Relaxed surfaces of Mo3MnB4 (Pmm2)

Miller indices refer to the conventional cell with roughly a = 3.1 Å, b = 3.1 Å, c = 8.3 Å. A slab's termination, or an adsorbate's site, needn't be the most stable one. Unless it was free, the lattice is the bulk crystal's, which may come from another functional.

A (111) slab (16 B, 4 Mn and 12 Mo atoms, net moment 9.4 μB), relaxed in RPBE with the first 16 atoms held:
32
Lattice="4.4036 0 0 2.1526 8.6281 0 0 0 21.8049" pbc="T T F"
B 3.324 3.101 6.096
B 2.209 7.473 6.11
Mo 1.111 3.689 6.387
Mo 4.406 8.059 6.411
B 5.56 6.092 6.462
Mn 4.438 1.108 6.697
B 2.263 1.751 6.678
Mo 3.334 5.428 6.712
B 1.175 2.376 8.168
B 4.453 6.848 8.21
Mo 3.377 3.107 8.361
Mo 2.251 7.509 8.384
Mn 2.3 0.591 8.836
Mo 5.578 4.836 8.818
B 4.502 1.125 8.977
B 3.377 5.558 9.008
B 3.437 1.836 10.329
B 2.303 6.287 10.356
Mo 1.231 2.546 10.524
Mo 4.497 6.941 10.518
Mn 0.162 0.012 10.907
Mo 3.447 4.274 10.9
B 2.344 0.583 11.111
B 5.621 4.997 11.138
Mo 3.493 1.976 12.579
Mo 2.359 6.388 12.597
B 1.292 1.296 12.708
B 4.538 5.728 12.763
Mo 1.281 3.734 12.926
Mn 4.584 8.073 12.988
B 2.351 8.62 13.125
B 3.476 4.356 13.218

A (111) slab with H added as an adsorbate (32 B, 1 H, 8 Mn and 24 Mo atoms, net moment 18.7 μB), relaxed in RPBE with the first 32 atoms held:
65
Lattice="8.8072 0 0 2.1526 8.6281 0 0 0 21.8049" pbc="T T F"
B 3.469 4.366 6.067
B 7.872 4.366 6.067
B 0.193 0.003 6.159
B 4.597 0.003 6.159
Mn 4.573 8.079 6.298
Mn 8.977 8.079 6.298
Mo 1.27 3.739 6.372
Mo 5.674 3.739 6.372
B 4.53 5.736 6.532
B 8.934 5.736 6.532
B 1.283 1.307 6.594
B 5.687 1.307 6.594
Mo 3.482 1.985 6.732
Mo 7.886 1.985 6.732
Mo 2.352 6.396 6.703
Mo 6.756 6.396 6.703
B 2.349 0.563 8.2
B 6.753 0.563 8.2
B 5.628 4.997 8.168
B 10.031 4.997 8.168
Mn 0.148 0.029 8.341
Mn 4.551 0.029 8.341
Mo 3.426 4.275 8.359
Mo 7.829 4.275 8.359
Mo 1.224 2.546 8.815
Mo 5.628 2.546 8.815
Mo 4.502 6.947 8.792
Mo 8.906 6.947 8.792
B 3.426 1.815 9.008
B 7.829 1.815 9.008
B 2.3 6.286 8.966
B 6.704 6.286 8.966
B 4.501 1.125 10.335
B 8.905 1.127 10.333
B 3.374 5.551 10.331
B 7.778 5.552 10.335
Mn 2.295 0.587 10.487
Mn 6.701 0.586 10.484
Mo 5.574 4.839 10.525
Mo 9.977 4.837 10.524
Mo 3.382 3.106 10.899
Mo 7.79 3.103 10.918
Mo 2.214 7.519 10.889
Mo 6.612 7.523 10.88
B 4.432 6.862 11.058
B 8.836 6.87 11.05
B 1.188 2.373 11.155
B 5.591 2.374 11.151
Mn 4.44 1.114 12.601
Mn 8.858 1.077 12.57
B 2.285 1.742 12.597
B 6.66 1.755 12.6
Mo 3.322 5.436 12.599
Mo 7.732 5.469 12.591
Mo 1.143 3.713 12.932
Mo 5.503 3.705 12.914
B 5.561 6.094 12.865
B 9.965 6.091 12.884
Mo 4.402 8.055 12.873
Mo 8.801 8.053 12.874
B 3.334 3.093 13.193
B 7.702 3.121 13.223
B 2.201 7.474 13.18
B 6.598 7.492 13.172
H 8.649 2.722 14.048

A (111) slab with H added as an adsorbate (32 B, 1 H, 8 Mn and 24 Mo atoms, net moment 18.7 μB), relaxed in RPBE with the first 32 atoms held:
65
Lattice="8.8072 0 0 2.1526 8.6281 0 0 0 21.8049" pbc="T T F"
B 3.324 3.101 6.096
B 7.727 3.101 6.096
B 2.209 7.473 6.11
B 6.613 7.473 6.11
Mo 1.111 3.689 6.387
Mo 5.514 3.689 6.387
Mo 4.406 8.059 6.411
Mo 8.81 8.059 6.411
B 5.56 6.092 6.462
B 9.964 6.092 6.462
Mn 4.438 1.108 6.697
Mn 8.841 1.108 6.697
B 2.263 1.751 6.678
B 6.667 1.751 6.678
Mo 3.334 5.428 6.712
Mo 7.737 5.428 6.712
B 1.175 2.376 8.168
B 5.578 2.376 8.168
B 4.453 6.848 8.21
B 8.856 6.848 8.21
Mo 3.377 3.107 8.361
Mo 7.78 3.107 8.361
Mo 2.251 7.509 8.384
Mo 6.655 7.509 8.384
Mn 2.3 0.591 8.836
Mn 6.704 0.591 8.836
Mo 5.578 4.836 8.818
Mo 9.982 4.836 8.818
B 4.502 1.125 8.977
B 8.906 1.125 8.977
B 3.377 5.558 9.008
B 7.78 5.558 9.008
B 3.437 1.835 10.332
B 7.839 1.833 10.325
B 2.304 6.286 10.355
B 6.707 6.284 10.354
Mo 1.233 2.543 10.523
Mo 5.631 2.544 10.521
Mo 4.5 6.942 10.523
Mo 8.903 6.94 10.516
Mn 0.163 0.011 10.902
Mn 4.556 0.011 10.928
Mo 3.447 4.276 10.899
Mo 7.853 4.271 10.897
B 2.347 0.579 11.115
B 6.744 0.581 11.114
B 5.622 4.988 11.13
B 10.026 4.997 11.137
B 5.72 1.278 12.631
Mo 3.496 1.993 12.574
Mo 7.908 1.978 12.57
Mo 2.369 6.385 12.597
Mo 6.772 6.363 12.59
B 1.288 1.288 12.66
B 4.542 5.726 12.776
B 8.947 5.722 12.759
Mo 1.284 3.739 12.924
Mo 5.688 3.738 12.922
Mn 4.566 8.062 12.991
Mn 9.012 8.066 12.993
B 2.354 8.62 13.121
B 7.89 4.346 13.217
B 3.484 4.355 13.22
B 6.801 8.601 13.154
H 3.703 0.461 13.974

A (111) slab with H added as an adsorbate (32 B, 1 H, 8 Mn and 24 Mo atoms, net moment 18.4 μB), relaxed in RPBE with the first 32 atoms held:
65
Lattice="8.8072 0 0 2.1526 8.6281 0 0 0 21.8049" pbc="T T F"
B 3.469 4.366 6.067
B 7.872 4.366 6.067
B 0.193 0.003 6.159
B 4.597 0.003 6.159
Mn 4.573 8.079 6.298
Mn 8.977 8.079 6.298
Mo 1.27 3.739 6.372
Mo 5.674 3.739 6.372
B 4.53 5.736 6.532
B 8.934 5.736 6.532
B 1.283 1.307 6.594
B 5.687 1.307 6.594
Mo 3.482 1.985 6.732
Mo 7.886 1.985 6.732
Mo 2.352 6.396 6.703
Mo 6.756 6.396 6.703
B 2.349 0.563 8.2
B 6.753 0.563 8.2
B 5.628 4.997 8.168
B 10.031 4.997 8.168
Mn 0.148 0.029 8.341
Mn 4.551 0.029 8.341
Mo 3.426 4.275 8.359
Mo 7.829 4.275 8.359
Mo 1.224 2.546 8.815
Mo 5.628 2.546 8.815
Mo 4.502 6.947 8.792
Mo 8.906 6.947 8.792
B 3.426 1.815 9.008
B 7.829 1.815 9.008
B 2.3 6.286 8.966
B 6.704 6.286 8.966
B 4.501 1.127 10.338
B 8.897 1.127 10.332
B 3.378 5.557 10.327
B 7.78 5.553 10.328
Mn 2.293 0.595 10.483
Mn 6.694 0.586 10.492
Mo 5.584 4.839 10.519
Mo 9.982 4.835 10.52
Mo 3.383 3.114 10.932
Mo 7.778 3.107 10.897
Mo 2.209 7.524 10.877
Mo 6.622 7.518 10.888
B 4.433 6.873 11.046
B 1.173 2.395 11.142
B 8.843 6.855 11.063
B 5.585 2.375 11.151
B 2.253 1.713 12.511
Mn 4.434 1.11 12.6
Mn 8.837 1.113 12.594
B 6.671 1.749 12.611
Mo 7.748 5.428 12.593
Mo 3.356 5.48 12.57
B 9.972 6.1 12.805
Mo 1.105 3.687 12.945
Mo 5.527 3.69 12.915
B 5.578 6.084 12.894
Mo 4.404 8.052 12.879
Mo 8.804 8.059 12.88
B 7.742 3.095 13.196
B 2.201 7.492 13.165
B 6.609 7.48 13.183
B 3.312 3.053 13.271
H 2.557 3.439 14.259

A (111) slab (32 B, 8 Mn and 24 Mo atoms, net moment 18.6 μB), relaxed in RPBE with the first 32 atoms held:
64
Lattice="8.8072 0 0 2.1526 8.6281 0 0 0 21.8049" pbc="T T F"
B 3.469 4.366 6.067
B 7.872 4.366 6.067
B 0.193 0.003 6.159
B 4.597 0.003 6.159
Mn 4.573 8.079 6.298
Mn 8.977 8.079 6.298
Mo 1.27 3.739 6.372
Mo 5.674 3.739 6.372
B 4.53 5.736 6.532
B 8.934 5.736 6.532
B 1.283 1.307 6.594
B 5.687 1.307 6.594
Mo 3.482 1.985 6.732
Mo 7.886 1.985 6.732
Mo 2.352 6.396 6.703
Mo 6.756 6.396 6.703
B 2.349 0.563 8.2
B 6.753 0.563 8.2
B 5.628 4.997 8.168
B 10.031 4.997 8.168
Mn 0.148 0.029 8.341
Mn 4.551 0.029 8.341
Mo 3.426 4.275 8.359
Mo 7.829 4.275 8.359
Mo 1.224 2.546 8.815
Mo 5.628 2.546 8.815
Mo 4.502 6.947 8.792
Mo 8.906 6.947 8.792
B 3.426 1.815 9.008
B 7.829 1.815 9.008
B 2.3 6.286 8.966
B 6.704 6.286 8.966
B 4.499 1.125 10.338
B 8.904 1.124 10.339
B 3.375 5.55 10.335
B 7.78 5.549 10.335
Mn 2.293 0.587 10.488
Mn 6.696 0.588 10.49
Mo 5.577 4.841 10.525
Mo 9.98 4.84 10.528
Mo 3.382 3.104 10.898
Mo 7.787 3.103 10.898
Mo 2.211 7.519 10.884
Mo 6.615 7.521 10.883
B 1.184 2.376 11.15
B 5.589 2.375 11.148
B 4.433 6.86 11.061
B 8.835 6.864 11.059
Mn 4.439 1.113 12.604
Mn 8.842 1.113 12.602
B 2.267 1.758 12.62
B 6.672 1.758 12.612
Mo 3.331 5.445 12.6
Mo 7.739 5.445 12.599
Mo 1.11 3.697 12.914
Mo 5.514 3.697 12.911
B 5.561 6.095 12.857
B 9.966 6.09 12.886
Mo 4.401 8.059 12.879
Mo 8.806 8.056 12.881
B 3.329 3.107 13.188
B 7.732 3.11 13.185
B 2.203 7.484 13.179
B 6.605 7.485 13.177
